Relaxed surfaces of RuGeMg (P4/nmm)

Miller indices refer to the conventional cell with roughly a = 4.0 Å, c = 6.2 Å. A slab's termination, or an adsorbate's site, needn't be the most stable one. Unless it was free, the lattice is the bulk crystal's, which may come from another functional.

A (001) slab (4 Ge, 4 Mg and 4 Ru atoms), relaxed in RPBE:
12
Lattice="4.2069 0 0 0 4.2069 0 0 0 24.3593" pbc="T T F"
Mg 3.155 3.155 7.39
Ge 1.052 1.052 7.712
Ru 3.155 1.052 9.123
Ru 1.052 3.155 9.123
Ge 3.155 3.155 10.534
Mg 1.052 1.052 11.028
Mg 3.155 3.155 13.331
Ge 1.052 1.052 13.826
Ru 3.155 1.052 15.236
Ru 1.052 3.155 15.236
Ge 3.155 3.155 16.647
Mg 1.052 1.052 16.969

A (001) slab with H added as an adsorbate (8 Ge, 1 H, 8 Mg and 8 Ru atoms), relaxed in RPBE with the first 14 atoms held:
25
Lattice="4.2069 4.2069 0 -4.2069 4.2069 0 0 0 24.3593" pbc="T T F"
Mg -1.052 3.155 6.14
Mg 3.155 3.155 6.14
Ge 1.052 1.052 6.462
Ge 1.052 5.259 6.462
Ru -1.052 1.052 7.873
Ru -3.155 3.155 7.873
Ru 1.052 3.155 7.873
Ru -1.052 5.259 7.873
Ge -1.052 3.155 9.284
Ge 3.155 3.155 9.284
Mg 1.052 1.052 9.778
Mg 1.052 5.259 9.778
Mg -1.052 3.155 12.081
Mg 3.155 3.155 12.081
Ge 1.051 1.051 12.614
Ge 1.052 5.259 12.614
Ru -1.052 1.07 14.008
Ru -3.137 3.155 14.008
Ru 1.034 3.155 14.006
Ru -1.052 5.24 14.006
Ge 3.155 3.155 15.309
Ge -1.051 3.156 15.462
Mg 1.052 1.052 15.695
Mg 1.051 5.258 15.695
H 3.153 3.153 16.92

A (001) slab with H added as an adsorbate (8 Ge, 1 H, 8 Mg and 8 Ru atoms), relaxed in RPBE with the first 14 atoms held:
25
Lattice="4.2069 4.2069 0 -4.2069 4.2069 0 0 0 24.3593" pbc="T T F"
Mg -1.052 3.155 6.14
Mg 3.155 3.155 6.14
Ge 1.052 1.052 6.462
Ge 1.052 5.259 6.462
Ru -1.052 1.052 7.873
Ru -3.155 3.155 7.873
Ru 1.052 3.155 7.873
Ru -1.052 5.259 7.873
Ge -1.052 3.155 9.284
Ge 3.155 3.155 9.284
Mg 1.052 1.052 9.778
Mg 1.052 5.259 9.778
Mg -1.052 3.155 12.081
Mg 3.155 3.155 12.081
Ge 1.052 1.052 12.574
Ge 1.052 5.259 12.594
Ru -1.032 1.052 13.995
Ru 1.052 3.135 13.995
Ru -3.155 3.176 13.996
Ru -1.072 5.259 13.995
Ge -1.051 3.155 15.327
Ge 3.155 3.155 15.327
Mg 1.052 5.258 15.756
Mg 1.052 1.051 16.112
H 1.052 1.064 17.854
